Relaxed structures: R-3m Bi2Se3(0001) on Fm-3m ZrO2(111)

3 cells of Bi2Se3(0001) on 4 of ZrO2(111), with [1-100] along [10-1]; the film is strained by +0.0% and +0.0% in the plane and +0.2% along its normal. The learned potential PET-MAD placed the film on the substrate, for up to three pairs of terminations. DFT then relaxed up to 6 Å on each side of the interface, with the rest of the substrate held and the rest of the film rigid, and the same atoms of each slab alone.

The strained slab of R-3m Bi2Se3(0001) alone (18 Bi and 27 Se atoms), relaxed in r2SCAN+rVV10:
45
Lattice="7.1852 0 0 -3.5926 6.2226 0 0 0 40.32" pbc="T T F"
Se 4.503 0.306 6.953
Se 0.91 2.38 6.953
Se 4.503 4.454 6.953
Bi 6.895 0.307 8.492
Bi 3.303 2.381 8.492
Bi -0.29 4.456 8.492
Se 2.108 0.307 10.429
Se 5.701 2.381 10.429
Se 2.108 4.456 10.429
Bi 4.501 0.309 12.348
Bi 0.908 2.384 12.348
Bi 4.501 4.458 12.348
Se 6.895 0.309 13.907
Se 3.302 2.384 13.907
Se -0.29 4.458 13.907
Se 2.109 0.308 16.664
Se 5.702 2.383 16.664
Se 2.11 4.457 16.664
Bi 4.505 0.308 18.222
Bi 0.913 2.383 18.222
Bi 4.505 4.457 18.222
Se 6.898 0.308 20.159
Se 3.305 2.382 20.159
Se -0.287 4.456 20.159
Bi 2.106 0.309 22.098
Bi 5.698 2.384 22.098
Bi 2.106 4.458 22.098
Se 4.5 0.309 23.658
Se 0.907 2.384 23.658
Se 4.5 4.458 23.658
Se 6.9 0.308 26.415
Se 3.307 2.383 26.415
Se -0.286 4.457 26.415
Bi 2.11 0.308 27.973
Bi 5.703 2.383 27.973
Bi 2.11 4.457 27.973
Se 4.508 0.311 29.891
Se 0.915 2.385 29.891
Se 4.508 4.46 29.891
Bi 6.901 0.315 31.828
Bi 3.308 2.389 31.828
Bi -0.284 4.463 31.828
Se 2.112 0.316 33.367
Se 5.705 2.39 33.367
Se 2.112 4.464 33.367
